Relaxed point defects in Pr2TcO5 (I4/m)

Each is one defect in a periodic cell, named by the atoms that it adds and removes. Nearby atoms may have rearranged, and its site needn't be the most stable one. Unless it was free, the lattice is the bulk crystal's, which may come from another functional.

One interstitial O atom (O101Pr40Tc20, charge -2), loosely relaxed in r2SCAN:
161
Lattice="8.8961 8.8961 -5.9012 13.3441 -4.448 -2.9506 0 -8.8961 -11.8025" pbc="T T T"
O 20.559 -5.31 -19.178
Pr 16.148 -5.368 -17.692
Pr 19.423 -3.544 -17.701
Pr 14.252 -1.645 -17.7
Tc 8.881 -0.009 -16.618
O 16.12 -9.751 -16.251
O 16.947 -7.231 -16.239
O 14.182 -6.119 -16.208
O 11.665 -5.3 -16.203
O 17.793 -4.444 -16.228
O 15.012 -3.601 -16.204
O 12.488 -2.778 -16.203
O 9.737 -1.67 -16.204
O 18.656 -1.671 -16.213
O 16.138 -0.868 -16.235
O 13.325 -0.009 -16.234
O 10.549 0.843 -16.21
Tc 13.339 -4.446 -15.822
Pr 11.703 -9.812 -14.763
Pr 14.978 -7.982 -14.762
Pr 7.975 -2.815 -14.754
Pr 14.979 0.899 -14.8
Pr 9.812 -6.084 -14.749
Pr 16.885 -2.818 -14.741
Pr 11.714 -0.896 -14.725
Pr 20.632 -0.908 -14.744
Tc 4.449 -4.457 -13.677
Tc 13.346 -4.442 -13.639
O 12.474 -11.687 -13.285
O 9.754 -10.564 -13.281
O 7.231 -9.742 -13.296
O 13.329 -8.887 -13.285
O 10.569 -8.043 -13.286
O 8.05 -7.231 -13.299
O 5.298 -6.126 -13.304
O 17.799 -4.451 -13.279
O 8.901 -4.442 -13.281
O 6.123 -3.602 -13.296
O 15.007 -3.591 -13.258
O 12.492 -2.765 -13.251
O 9.743 -1.662 -13.297
O 18.637 -1.67 -13.298
O 16.115 -0.86 -13.308
O 7.236 -0.84 -13.313
O 13.345 0.035 -13.269
O 19.462 0.839 -13.299
O 10.575 0.864 -13.265
O 8.044 1.675 -13.311
O 16.94 1.664 -13.27
O 14.189 -6.118 -13.241
O 11.674 -5.288 -13.239
Tc 8.904 -8.897 -12.895
Tc 8.916 0.021 -12.901
Tc 17.776 0.008 -12.898
Pr 3.528 -7.262 -11.818
Pr 12.442 -7.266 -11.778
Pr 7.258 -5.367 -11.815
Pr 16.17 -5.393 -11.811
Pr 10.531 -3.527 -11.799
Pr 5.382 -1.634 -11.813
Pr 14.241 -1.599 -11.794
Pr 21.322 1.619 -11.822
Pr 12.521 1.791 -11.8
Tc 8.908 -8.904 -10.71
Tc 8.915 0.021 -10.714
Tc 17.771 0.008 -10.712
O 5.291 -6.13 -10.451
O 2.758 -5.298 -10.434
O 6.131 -3.598 -10.431
O 3.599 -2.765 -10.423
O 20.552 3.593 -10.351
O 13.361 -8.9 -10.321
O 10.572 -8.048 -10.305
O 8.053 -7.235 -10.307
O 14.193 -6.13 -10.309
O 11.672 -5.29 -10.339
O 8.9 -4.458 -10.334
O 15.011 -3.603 -10.349
O 12.5 -2.776 -10.342
O 9.752 -1.657 -10.326
O 18.631 -1.675 -10.306
O 16.116 -0.863 -10.298
O 7.236 -0.836 -10.306
O 13.34 0.035 -10.331
O 19.454 0.836 -10.313
O 10.572 0.866 -10.343
O 8.044 1.677 -10.298
O 16.932 1.664 -10.346
O 8.913 4.445 -10.328
Tc 4.444 -4.449 -10.066
O 14.275 2.738 -10.071
O 11.632 3.558 -10.146
Tc 13.354 -4.462 -9.943
Tc 13.347 4.417 -9.852
Pr 0.912 -6.075 -8.885
Pr 7.958 -2.816 -8.881
Pr 16.888 -2.847 -8.86
Pr 11.71 -0.909 -8.871
Pr 18.678 2.812 -8.882
Pr 9.792 -6.074 -8.829
Pr 6.072 0.911 -8.838
Pr 14.975 0.894 -8.803
Pr 9.808 2.814 -8.814
Tc 4.451 -4.477 -7.852
Tc 13.346 -4.462 -7.756
O 5.381 -6.157 -7.631
O 2.736 -5.338 -7.558
Tc 13.336 4.441 -7.638
O 6.132 -3.527 -7.521
O 3.556 -2.763 -7.471
O 14.18 -6.128 -7.38
O 11.657 -5.298 -7.359
O 8.849 -4.452 -7.373
O 15.012 -3.608 -7.354
O 12.488 -2.791 -7.362
O 9.741 -1.681 -7.405
O 7.217 -0.855 -7.372
O 16.13 -0.878 -7.374
O 4.447 -0.024 -7.374
O 13.325 -0.017 -7.365
O 10.552 0.836 -7.405
O 8.035 1.659 -7.374
O 16.94 1.657 -7.405
O 17.792 4.432 -7.374
O 8.881 4.457 -7.365
O 9.729 7.219 -7.403
O 14.179 2.762 -7.254
O 11.649 3.599 -7.266
O 15.021 5.296 -7.275
O 12.487 6.128 -7.278
Tc 8.875 -0.022 -6.992
Tc 17.793 -0.014 -7.006
Pr 7.089 -5.275 -5.904
O 4.512 -4.681 -5.901
Pr 1.759 -3.612 -5.899
Pr 10.484 -3.554 -5.911
Pr 5.28 -1.765 -5.904
Pr 14.242 -1.65 -5.902
Pr 12.405 1.629 -5.886
Pr 7.253 3.523 -5.902
Pr 10.525 5.362 -5.884
Tc 8.876 -0.022 -4.805
O 6.113 5.288 -4.458
O 8.851 -4.454 -4.436
O 12.477 -2.79 -4.449
O 9.739 -1.683 -4.4
O 7.215 -0.855 -4.432
O 4.442 -0.025 -4.433
O 13.34 -0.014 -4.425
O 10.556 0.835 -4.391
O 8.051 1.662 -4.406
O 5.303 2.763 -4.448
O 8.886 4.441 -4.42
O 6.13 -3.527 -4.282
O 3.554 -2.764 -4.33
Tc 13.33 -4.457 -4.05
Pr 6.072 0.893 -2.972
Pr 7.958 -2.827 -2.928
Pr 2.821 -0.949 -2.944
O 4.453 -0.007 -1.482
O 1.651 0.845 -1.487
